Relaxed crystal structures

Ba2ScGaO5 (Imma), relaxed in r2SCAN:
{"group": "Imma", "cell": {"a": 5.903, "b": 15.39, "c": 6.052}, "sites": [["Ba", "8h", 0, 0.1185, 0.5038], ["Sc", "4a", 0, 0, 0], ["Ga", "4e", 0, 0.25, 0.0629], ["O", "4c", 0.25, 0.25, 0.25], ["O", "8g", 0.25, 0.0099, 0.25], ["O", "8h", 0, 0.1426, 0.9369]]}

AgScSi2O6 (C2/c), relaxed in r2SCAN:
{"group": "C2/c", "cell": {"a": 9.917, "b": 9.192, "c": 5.36, "beta": 106.77}, "sites": [["Ag", "4e", 0, 0.2962, 0.25], ["Sc", "4e", 0, 0.8919, 0.25], ["Si", "8f", 0.2905, 0.0848, 0.2364], ["O", "8f", 0.1195, 0.0706, 0.1404], ["O", "8f", 0.3553, 0.2454, 0.2928], ["O", "8f", 0.3495, 0.0075, 0.0111]]}

CaAg2Sc2V2SiO12 (I41/acd), relaxed in r2SCAN:
{"group": "I4_1/acd", "origin": 2, "cell": {"a": 12.603, "c": 12.415}, "sites": [["Ag", "16e", 0.1234, 0, 0.25], ["Ca", "8b", 0, 0.25, 0.125], ["Sc", "16c", 0, 0, 0], ["V", "16e", 0.3747, 0, 0.25], ["Si", "8a", 0, 0.25, 0.375], ["O", "32g", 0.9563, 0.0558, 0.1532], ["O", "32g", 0.1553, 0.9569, 0.0526], ["O", "32g", 0.0375, 0.1555, 0.9585]]}

Ca2AgSc2Ge2O8(AsO4) (I41/acd), relaxed in r2SCAN:
{"group": "I4_1/acd", "origin": 2, "cell": {"a": 12.541, "c": 12.623}, "sites": [["Ca", "16e", 0.1214, 0, 0.25], ["Ag", "8b", 0, 0.25, 0.125], ["Sc", "16c", 0, 0, 0], ["Ge", "16e", 0.3725, 0, 0.25], ["As", "8a", 0, 0.25, 0.375], ["O", "32g", 0.9634, 0.0455, 0.1539], ["O", "32g", 0.1544, 0.9683, 0.0503], ["O", "32g", 0.055, 0.1568, 0.9553]]}

La3Ag3Sc4Ge6O24 (I4122), relaxed in r2SCAN:
{"group": "I4_122", "cell": {"a": 12.786, "c": 12.735}, "sites": [["La", "4a", 0, 0, 0], ["La", "8f", 0.3785, 0.25, 0.125], ["Ag", "4b", 0, 0, 0.5], ["Ag", "8f", 0.8723, 0.25, 0.125], ["Sc", "16g", 0.0076, 0.7483, 0.8777], ["Ge", "8c", 0, 0, 0.2538], ["Ge", "8f", 0.1233, 0.25, 0.125], ["Ge", "8f", 0.6277, 0.25, 0.125], ["O", "16g", 0.9588, 0.8035, 0.0284], ["O", "16g", 0.1517, 0.7081, 0.9233], ["O", "16g", 0.0402, 0.904, 0.8378], ["O", "16g", 0.0362, 0.7078, 0.7214], ["O", "16g", 0.8436, 0.7847, 0.8242], ["O", "16g", 0.9463, 0.5975, 0.9139]]}

Ba2AgSc2Ge2VO12 (I41/acd), relaxed in r2SCAN:
{"group": "I4_1/acd", "origin": 2, "cell": {"a": 13.136, "c": 12.913}, "sites": [["Ba", "16e", 0.1223, 0, 0.25], ["Ag", "8b", 0, 0.25, 0.125], ["Sc", "16c", 0, 0, 0], ["Ge", "16e", 0.373, 0, 0.25], ["V", "8a", 0, 0.25, 0.375], ["O", "32g", 0.9554, 0.041, 0.1499], ["O", "32g", 0.1509, 0.9587, 0.0438], ["O", "32g", 0.042, 0.1539, 0.9553]]}

Sr2AgSc2Ge2VO12 (I41/acd), relaxed in PBEsol:
{"group": "I4_1/acd", "origin": 2, "cell": {"a": 12.781, "c": 12.659}, "sites": [["Sr", "16e", 0.1226, 0, 0.25], ["Ag", "8b", 0, 0.25, 0.125], ["Sc", "16c", 0, 0, 0], ["Ge", "16e", 0.373, 0, 0.25], ["V", "8a", 0, 0.25, 0.375], ["O", "32g", 0.9607, 0.0462, 0.1519], ["O", "32g", 0.1525, 0.9642, 0.0489], ["O", "32g", 0.0501, 0.1534, 0.9549]]}

Sr2AgSc2Ge2VO12 (I41/acd), relaxed in r2SCAN:
{"group": "I4_1/acd", "origin": 2, "cell": {"a": 12.829, "c": 12.714}, "sites": [["Sr", "16e", 0.1227, 0, 0.25], ["Ag", "8b", 0, 0.25, 0.125], ["Sc", "16c", 0, 0, 0], ["Ge", "16e", 0.3731, 0, 0.25], ["V", "8a", 0, 0.25, 0.375], ["O", "32g", 0.9599, 0.0448, 0.1522], ["O", "32g", 0.1528, 0.9632, 0.048], ["O", "32g", 0.0495, 0.1541, 0.9551]]}

Sr2AgSc2Ge2VO12 (Ibca), relaxed in r2SCAN:
{"group": "Ibca", "cell": {"a": 12.796, "b": 12.794, "c": 12.792}, "sites": [["Sr", "8c", 0.1207, 0, 0.25], ["Sr", "8d", 0.25, 0.1323, 0], ["Ag", "8e", 0, 0.25, 0.1217], ["Sc", "8a", 0, 0, 0], ["Sc", "8b", 0.25, 0.25, 0.25], ["V", "8c", 0.3714, 0, 0.25], ["Ge", "8d", 0.25, 0.3799, 0], ["Ge", "8e", 0, 0.25, 0.3724], ["O", "16f", 0.954, 0.044, 0.1558], ["O", "16f", 0.153, 0.9673, 0.0481], ["O", "16f", 0.0481, 0.1516, 0.9575], ["O", "16f", 0.7921, 0.2055, 0.0989], ["O", "16f", 0.097, 0.7993, 0.2138], ["O", "16f", 0.2123, 0.0943, 0.7986]]}

Sr2AgSc2Ge2VO12 (C2/c), relaxed in r2SCAN:
{"group": "C2/c", "cell": {"a": 12.716, "b": 13.39, "c": 6.966, "beta": 112.21}, "sites": [["Sr", "4b", 0.5, 0, 0], ["Sr", "4e", 0, 0.2637, 0.25], ["Ag", "4e", 0, 0.9998, 0.25], ["Sc", "8f", 0.2819, 0.6544, 0.3739], ["V", "4e", 0, 0.7252, 0.25], ["Ge", "8f", 0.2372, 0.8934, 0.1237], ["O", "8f", 0.4512, 0.7025, 0.5339], ["O", "8f", 0.1005, 0.6441, 0.233], ["O", "8f", 0.3235, 0.6672, 0.1164], ["O", "8f", 0.1194, 0.4187, 0.321], ["O", "8f", 0.2339, 0.8199, 0.3348], ["O", "8f", 0.3371, 0.5082, 0.4073]]}
